Relaxed structures: SrSnF6

Films of SrSnF6 with (001) faces were cut to different thicknesses. Each has the bulk's composition, and bare surfaces. The in-plane lattice was held at the bulk's, and all atoms relaxed.

SrSnF6 (Fm-3m), relaxed in r2SCAN+D3(BJ) (our DFT code):
{"group": "Fm-3m", "cell": {"a": 8.738}, "sites": [["F", "24e", 0, 0, 0.2747], ["Sn", "4b", 0, 0, 0.5], ["Sr", "4a", 0, 0, 0]]}

SrSnF6 (Fm-3m), relaxed in PBEsol+D3(BJ) (SIESTA):
{"group": "Fm-3m", "cell": {"a": 8.766}, "sites": [["F", "24e", 0, 0, 0.2722], ["Sn", "4b", 0, 0, 0.5], ["Sr", "4a", 0, 0, 0]]}

The (001) surface of SrSnF6 (Fm-3m), 4.4 Å film, relaxed in HSE06 (our DFT code):
8
Lattice="6.1976 0 0 0 6.1976 0 0 0 16.9559" pbc="T T F"
F 0 0 6.569
Sn 0 0 8.478
F 1.429 1.429 8.478
F 4.769 1.429 8.478
Sr 3.099 3.099 8.478
F 1.429 4.769 8.478
F 4.769 4.769 8.478
F 0 0 10.387

The (001) surface of SrSnF6 (Fm-3m), 4.4 Å film, relaxed in PBEsol (our DFT code):
8
Lattice="6.1808 0 0 0 6.1808 0 0 0 16.9559" pbc="T T F"
F 0 0 6.56
Sn 0 0 8.478
F 1.437 1.437 8.478
F 4.743 1.437 8.478
Sr 3.09 3.09 8.478
F 1.437 4.743 8.478
F 4.743 4.743 8.478
F 0 0 10.396

The (001) surface of SrSnF6 (Fm-3m), 4.4 Å film, relaxed in r2SCAN (our DFT code):
8
Lattice="6.1914 0 0 0 6.1914 0 0 0 16.9559" pbc="T T F"
F 0 0 6.565
Sn 0 0 8.478
F 1.429 1.429 8.478
F 4.762 1.429 8.478
Sr 3.096 3.096 8.478
F 1.429 4.762 8.478
F 4.762 4.762 8.478
F 0 0 10.391

The (001) surface of SrSnF6 (Fm-3m), 4.4 Å film, relaxed in r2SCAN+D3(BJ) (our DFT code):
8
Lattice="6.1777 0 0 0 6.1777 0 0 0 16.9559" pbc="T T F"
F 0 0 6.565
Sn 0 0 8.478
F 1.427 1.427 8.478
F 4.751 1.427 8.478
Sr 3.089 3.089 8.478
F 1.427 4.751 8.478
F 4.751 4.751 8.478
F 0 0 10.391

The (001) surface of SrSnF6 (Fm-3m), 4.4 Å film, relaxed in PBEsol+D3(BJ) (SIESTA):
8
Lattice="6.1977 0 0 0 6.1977 0 0 0 16.9559" pbc="T T F"
F 0 0 6.538
Sn 0 0 8.478
F 1.45 1.45 8.478
F 4.748 1.45 8.478
Sr 3.099 3.099 8.478
F 1.45 4.748 8.478
F 4.748 4.748 8.478
F 0 0 10.418

The (001) surface of SrSnF6 (Fm-3m), 8.7 Å film, relaxed in HSE06 (our DFT code):
16
Lattice="6.1976 0 0 0 6.1976 0 0 0 21.3264" pbc="T T F"
F 0 0 6.428
Sn 0 0 8.329
F 1.407 1.407 8.436
F 4.791 1.407 8.436
F 1.407 4.791 8.436
F 4.791 4.791 8.436
Sr 3.099 3.099 8.658
F 0 0 10.319
F 3.099 3.099 11.007
Sr 0 0 12.668
F 1.692 1.692 12.89
F 4.505 1.692 12.89
F 1.692 4.505 12.89
F 4.505 4.505 12.89
Sn 3.099 3.099 12.998
F 3.099 3.099 14.899

The (001) surface of SrSnF6 (Fm-3m), 8.7 Å film, relaxed in PBEsol (our DFT code):
16
Lattice="6.1808 0 0 0 6.1808 0 0 0 21.3264" pbc="T T F"
F 0 0 6.415
Sn 0 0 8.326
F 1.415 1.415 8.438
F 4.766 1.415 8.438
F 1.415 4.766 8.438
F 4.766 4.766 8.438
Sr 3.09 3.09 8.674
F 0 0 10.327
F 3.09 3.09 10.999
Sr 0 0 12.653
F 1.676 1.676 12.888
F 4.505 1.676 12.888
F 1.676 4.505 12.888
F 4.505 4.505 12.888
Sn 3.09 3.09 13.001
F 3.09 3.09 14.912

The (001) surface of SrSnF6 (Fm-3m), 8.7 Å film, relaxed in r2SCAN (our DFT code):
16
Lattice="6.1914 0 0 0 6.1914 0 0 0 21.3264" pbc="T T F"
F 0 0 6.436
Sn 0 0 8.341
F 1.407 1.407 8.447
F 4.784 1.407 8.447
F 1.407 4.784 8.447
F 4.784 4.784 8.447
Sr 3.096 3.096 8.649
F 0 0 10.332
F 3.096 3.096 10.994
Sr 0 0 12.677
F 1.688 1.688 12.88
F 4.503 1.688 12.88
F 1.688 4.503 12.88
F 4.503 4.503 12.88
Sn 3.096 3.096 12.985
F 3.096 3.096 14.891

The (001) surface of SrSnF6 (Fm-3m), 8.7 Å film, relaxed in r2SCAN+D3(BJ) (our DFT code):
16
Lattice="6.1777 0 0 0 6.1777 0 0 0 21.3264" pbc="T T F"
F 0 0 6.438
Sn 0 0 8.344
F 1.406 1.406 8.45
F 4.772 1.406 8.45
F 1.406 4.772 8.45
F 4.772 4.772 8.45
Sr 3.089 3.089 8.652
F 0 0 10.333
F 3.089 3.089 10.993
Sr 0 0 12.675
F 1.683 1.683 12.876
F 4.495 1.683 12.876
F 1.683 4.495 12.876
F 4.495 4.495 12.876
Sn 3.089 3.089 12.983
F 3.089 3.089 14.888

The (001) surface of SrSnF6 (Fm-3m), 8.7 Å film, relaxed in PBEsol+D3(BJ) (SIESTA):
16
Lattice="6.1977 0 0 0 6.1977 0 0 0 21.3264" pbc="T T F"
F 0 0 6.357
Sn 0 0 8.288
F 1.428 1.428 8.417
F 4.77 1.428 8.417
F 1.428 4.77 8.417
F 4.77 4.77 8.417
Sr 3.099 3.099 8.688
F 0 0 10.311
F 3.099 3.099 11.015
Sr 0 0 12.638
F 1.671 1.671 12.909
F 4.527 1.671 12.909
F 1.671 4.527 12.909
F 4.527 4.527 12.909
Sn 3.099 3.099 13.039
F 3.099 3.099 14.97

The (001) surface of SrSnF6 (Fm-3m), 13.1 Å film, relaxed in HSE06 (our DFT code):
24
Lattice="6.1976 0 0 0 6.1976 0 0 0 25.6969" pbc="T T F"
F 0 0 6.515
Sn 0 0 8.423
F 1.408 1.408 8.485
F 4.79 1.408 8.485
Sr 3.099 3.099 8.543
F 1.408 4.79 8.485
F 4.79 4.79 8.485
F 0 0 10.405
F 3.099 3.099 10.883
Sr 0 0 12.848
F 1.709 1.709 12.848
F 4.488 1.709 12.848
Sn 3.099 3.099 12.848
F 1.709 4.488 12.848
F 4.488 4.488 12.848
F 3.099 3.099 14.813
F 0 0 15.292
F 1.408 1.408 17.212
F 4.79 1.408 17.212
Sr 3.099 3.099 17.154
F 1.408 4.79 17.212
F 4.79 4.79 17.212
Sn 0 0 17.274
F 0 0 19.182

The (001) surface of SrSnF6 (Fm-3m), 13.1 Å film, relaxed in PBEsol (our DFT code):
24
Lattice="6.1808 0 0 0 6.1808 0 0 0 25.6969" pbc="T T F"
F 0 0 6.52
Sn 0 0 8.438
F 1.415 1.415 8.502
F 4.766 1.415 8.502
F 1.415 4.766 8.502
F 4.766 4.766 8.502
Sr 3.09 3.09 8.557
F 0 0 10.43
F 3.09 3.09 10.874
Sr 0 0 12.848
F 1.694 1.694 12.848
F 4.487 1.694 12.848
Sn 3.09 3.09 12.848
F 1.694 4.487 12.848
F 4.487 4.487 12.848
F 3.09 3.09 14.823
F 0 0 15.267
Sr 3.09 3.09 17.14
F 1.415 1.415 17.195
F 4.766 1.415 17.195
F 1.415 4.766 17.195
F 4.766 4.766 17.195
Sn 0 0 17.259
F 0 0 19.177

The (001) surface of SrSnF6 (Fm-3m), 13.1 Å film, relaxed in r2SCAN (our DFT code):
24
Lattice="6.1914 0 0 0 6.1914 0 0 0 25.6969" pbc="T T F"
F 0 0 6.527
Sn 0 0 8.439
F 1.408 1.408 8.502
F 4.783 1.408 8.502
Sr 3.096 3.096 8.541
F 1.408 4.783 8.502
F 4.783 4.783 8.502
F 0 0 10.421
F 3.096 3.096 10.88
Sr 0 0 12.848
F 1.705 1.705 12.848
F 4.487 1.705 12.848
Sn 3.096 3.096 12.848
F 1.705 4.487 12.848
F 4.487 4.487 12.848
F 3.096 3.096 14.817
F 0 0 15.276
F 1.408 1.408 17.195
F 4.783 1.408 17.195
Sr 3.096 3.096 17.155
F 1.408 4.783 17.195
F 4.783 4.783 17.195
Sn 0 0 17.258
F 0 0 19.17

The (001) surface of SrSnF6 (Fm-3m), 13.1 Å film, relaxed in r2SCAN+D3(BJ) (our DFT code):
24
Lattice="6.1777 0 0 0 6.1777 0 0 0 25.6969" pbc="T T F"
F 0 0 6.536
Sn 0 0 8.449
F 1.407 1.407 8.513
F 4.771 1.407 8.513
Sr 3.089 3.089 8.546
F 1.407 4.771 8.513
F 4.771 4.771 8.513
F 0 0 10.429
F 3.089 3.089 10.881
Sr 0 0 12.848
F 1.699 1.699 12.848
F 4.479 1.699 12.848
Sn 3.089 3.089 12.848
F 1.699 4.479 12.848
F 4.479 4.479 12.848
F 3.089 3.089 14.816
F 0 0 15.268
Sn 0 0 17.248
F 1.407 1.407 17.184
F 4.771 1.407 17.184
Sr 3.089 3.089 17.151
F 1.407 4.771 17.184
F 4.771 4.771 17.184
F 0 0 19.161

The (001) surface of SrSnF6 (Fm-3m), 13.1 Å film, relaxed in PBEsol+D3(BJ) (SIESTA):
24
Lattice="6.1977 0 0 0 6.1977 0 0 0 25.6969" pbc="T T F"
F 0 0 6.485
Sn 0 0 8.424
F 1.428 1.428 8.493
F 4.769 1.428 8.493
Sr 3.099 3.099 8.535
F 1.428 4.769 8.493
F 4.769 4.769 8.493
F 0 0 10.435
F 3.099 3.099 10.855
Sr 0 0 12.848
F 1.689 1.689 12.848
F 4.508 1.689 12.848
Sn 3.099 3.099 12.848
F 1.689 4.508 12.848
F 4.508 4.508 12.848
F 3.099 3.099 14.842
F 0 0 15.262
F 1.428 1.428 17.204
F 4.769 1.428 17.204
Sr 3.099 3.099 17.162
F 1.428 4.769 17.204
F 4.769 4.769 17.204
Sn 0 0 17.273
F 0 0 19.212

The (001) surface of SrSnF6 (Fm-3m), 17.5 Å film, relaxed in HSE06 (our DFT code):
32
Lattice="6.1976 0 0 0 6.1976 0 0 0 30.0674" pbc="T T F"
F 0 0 6.468
Sn 0 0 8.373
F 1.408 1.408 8.454
F 4.79 1.408 8.454
F 1.408 4.79 8.454
F 4.79 4.79 8.454
Sr 3.099 3.099 8.583
F 0 0 10.356
F 3.099 3.099 10.931
Sr 0 0 12.772
F 1.708 1.708 12.877
F 4.489 1.708 12.877
Sn 3.099 3.099 12.907
F 1.708 4.489 12.877
F 4.489 4.489 12.877
F 3.099 3.099 14.868
F 0 0 15.199
Sn 0 0 17.16
F 1.391 1.391 17.191
F 4.807 1.391 17.191
F 1.391 4.807 17.191
F 4.807 4.807 17.191
Sr 3.099 3.099 17.295
F 0 0 19.136
F 3.099 3.099 19.711
Sr 0 0 21.485
F 1.691 1.691 21.613
F 4.506 1.691 21.613
F 1.691 4.506 21.613
F 4.506 4.506 21.613
Sn 3.099 3.099 21.694
F 3.099 3.099 23.599

The (001) surface of SrSnF6 (Fm-3m), 17.5 Å film, relaxed in PBEsol (our DFT code):
32
Lattice="6.1808 0 0 0 6.1808 0 0 0 30.0674" pbc="T T F"
F 0 0 6.473
Sn 0 0 8.388
F 1.415 1.415 8.472
F 4.766 1.415 8.472
F 1.415 4.766 8.472
F 4.766 4.766 8.472
Sr 3.09 3.09 8.61
F 0 0 10.381
F 3.09 3.09 10.936
Sr 0 0 12.772
F 1.693 1.693 12.889
F 4.488 1.693 12.889
Sn 3.09 3.09 12.921
F 1.693 4.488 12.889
F 4.488 4.488 12.889
F 3.09 3.09 14.892
F 0 0 15.175
Sn 0 0 17.146
F 1.398 1.398 17.179
F 4.783 1.398 17.179
F 1.398 4.783 17.179
F 4.783 4.783 17.179
Sr 3.09 3.09 17.295
F 0 0 19.132
F 3.09 3.09 19.686
Sr 0 0 21.457
F 1.675 1.675 21.595
F 4.506 1.675 21.595
F 1.675 4.506 21.595
F 4.506 4.506 21.595
Sn 3.09 3.09 21.68
F 3.09 3.09 23.594

The (001) surface of SrSnF6 (Fm-3m), 17.5 Å film, relaxed in r2SCAN (our DFT code):
32
Lattice="6.1914 0 0 0 6.1914 0 0 0 30.0674" pbc="T T F"
F 0 0 6.481
Sn 0 0 8.39
F 1.408 1.408 8.471
F 4.783 1.408 8.471
F 1.408 4.783 8.471
F 4.783 4.783 8.471
Sr 3.096 3.096 8.587
F 0 0 10.373
F 3.096 3.096 10.933
Sr 0 0 12.777
F 1.703 1.703 12.883
F 4.488 1.703 12.883
Sn 3.096 3.096 12.911
F 1.703 4.488 12.883
F 4.488 4.488 12.883
F 3.096 3.096 14.875
F 0 0 15.193
Sn 0 0 17.156
F 1.392 1.392 17.185
F 4.799 1.392 17.185
F 1.392 4.799 17.185
F 4.799 4.799 17.185
Sr 3.096 3.096 17.29
F 0 0 19.134
F 3.096 3.096 19.694
Sr 0 0 21.481
F 1.687 1.687 21.597
F 4.504 1.687 21.597
F 1.687 4.504 21.597
F 4.504 4.504 21.597
Sn 3.096 3.096 21.678
F 3.096 3.096 23.586

The (001) surface of SrSnF6 (Fm-3m), 17.5 Å film, relaxed in r2SCAN+D3(BJ) (our DFT code):
32
Lattice="6.1777 0 0 0 6.1777 0 0 0 30.0674" pbc="T T F"
F 0 0 6.492
Sn 0 0 8.401
F 1.407 1.407 8.484
F 4.771 1.407 8.484
F 1.407 4.771 8.484
F 4.771 4.771 8.484
Sr 3.089 3.089 8.595
F 0 0 10.383
F 3.089 3.089 10.938
Sr 0 0 12.782
F 1.698 1.698 12.887
F 4.48 1.698 12.887
Sn 3.089 3.089 12.914
F 1.698 4.48 12.887
F 4.48 4.48 12.887
F 3.089 3.089 14.877
F 0 0 15.191
Sn 0 0 17.153
F 1.391 1.391 17.181
F 4.787 1.391 17.181
F 1.391 4.787 17.181
F 4.787 4.787 17.181
Sr 3.089 3.089 17.285
F 0 0 19.13
F 3.089 3.089 19.684
Sr 0 0 21.473
F 1.682 1.682 21.584
F 4.496 1.682 21.584
F 1.682 4.496 21.584
F 4.496 4.496 21.584
Sn 3.089 3.089 21.666
F 3.089 3.089 23.575

The (001) surface of SrSnF6 (Fm-3m), 17.5 Å film, relaxed in PBEsol+D3(BJ) (SIESTA):
32
Lattice="6.1977 0 0 0 6.1977 0 0 0 30.0674" pbc="T T F"
F 0 0 6.412
Sn 0 0 8.346
F 1.428 1.428 8.444
F 4.769 1.428 8.444
F 1.428 4.769 8.444
F 4.769 4.769 8.444
Sr 3.099 3.099 8.601
F 0 0 10.36
F 3.099 3.099 10.929
Sr 0 0 12.743
F 1.688 1.688 12.894
F 4.51 1.688 12.894
Sn 3.099 3.099 12.935
F 1.688 4.51 12.894
F 4.51 4.51 12.894
F 3.099 3.099 14.923
F 0 0 15.144
Sn 0 0 17.132
F 1.411 1.411 17.173
F 4.787 1.411 17.173
F 1.411 4.787 17.173
F 4.787 4.787 17.173
Sr 3.099 3.099 17.324
F 0 0 19.139
F 3.099 3.099 19.707
Sr 0 0 21.467
F 1.67 1.67 21.623
F 4.527 1.67 21.623
F 1.67 4.527 21.623
F 4.527 4.527 21.623
Sn 3.099 3.099 21.721
F 3.099 3.099 23.655
